Relaxed crystal structures

SrCu2SiTe4 (I-42m), relaxed in r2SCAN+rVV10:
{"group": "I-42m", "cell": {"a": 7.054, "c": 9.104}, "sites": [["Cu", "4d", 0, 0.5, 0.25], ["Sr", "2a", 0, 0, 0], ["Si", "2b", 0, 0, 0.5], ["Te", "8i", 0.2039, 0.2039, 0.3393]]}

BaCu2SiTe4 (I-42m), relaxed in r2SCAN+rVV10:
{"group": "I-42m", "cell": {"a": 7.151, "c": 9.181}, "sites": [["Cu", "4d", 0, 0.5, 0.25], ["Ba", "2a", 0, 0, 0], ["Si", "2b", 0, 0, 0.5], ["Te", "8i", 0.1989, 0.1989, 0.3364]]}

NaCuIn2Te4 (I-42m), relaxed in r2SCAN+rVV10:
{"group": "I-42m", "cell": {"a": 6.442, "c": 12.832}, "sites": [["In", "4d", 0, 0.5, 0.25], ["Na", "2a", 0, 0, 0], ["Cu", "2b", 0, 0, 0.5], ["Te", "8i", 0.2259, 0.2259, 0.3795]]}

NaCuAl2Te4 (I-42m), relaxed in r2SCAN+rVV10:
{"group": "I-42m", "cell": {"a": 6.098, "c": 12.91}, "sites": [["Al", "4d", 0, 0.5, 0.25], ["Na", "2a", 0, 0, 0], ["Cu", "2b", 0, 0, 0.5], ["Te", "8i", 0.2283, 0.2283, 0.3688]]}

CuAuAl2Te4 (I-42m), relaxed in r2SCAN+rVV10:
{"group": "I-42m", "cell": {"a": 6.066, "c": 12.284}, "sites": [["Al", "4d", 0, 0.5, 0.25], ["Au", "2a", 0, 0, 0], ["Cu", "2b", 0, 0, 0.5], ["Te", "8i", 0.2384, 0.2384, 0.3761]]}

Na2CuSbTe4 (I-42m), relaxed in r2SCAN+rVV10:
{"group": "I-42m", "cell": {"a": 6.129, "c": 14.741}, "sites": [["Na", "4d", 0, 0.5, 0.25], ["Sb", "2a", 0, 0, 0], ["Cu", "2b", 0, 0, 0.5], ["Te", "8i", 0.2364, 0.2364, 0.3939]]}

LiCuIn2Te4 (I-42m), relaxed in r2SCAN+rVV10:
{"group": "I-42m", "cell": {"a": 6.3, "c": 12.512}, "sites": [["In", "4d", 0, 0.5, 0.25], ["Li", "2a", 0, 0, 0], ["Cu", "2b", 0, 0, 0.5], ["Te", "8i", 0.2409, 0.2409, 0.387]]}

CuMg2ScTe4 (I-42m), relaxed in r2SCAN+rVV10:
{"group": "I-42m", "cell": {"a": 6.324, "c": 12.675}, "sites": [["Mg", "4d", 0, 0.5, 0.25], ["Sc", "2a", 0, 0, 0], ["Cu", "2b", 0, 0, 0.5], ["Te", "8i", 0.2373, 0.2373, 0.3808]]}

NaCuIn2Te4 (I-42m), relaxed in r2SCAN:
{"group": "I-42m", "cell": {"a": 6.477, "c": 12.921}, "sites": [["In", "4d", 0, 0.5, 0.25], ["Na", "2a", 0, 0, 0], ["Cu", "2b", 0, 0, 0.5], ["Te", "8i", 0.2253, 0.2253, 0.379]]}
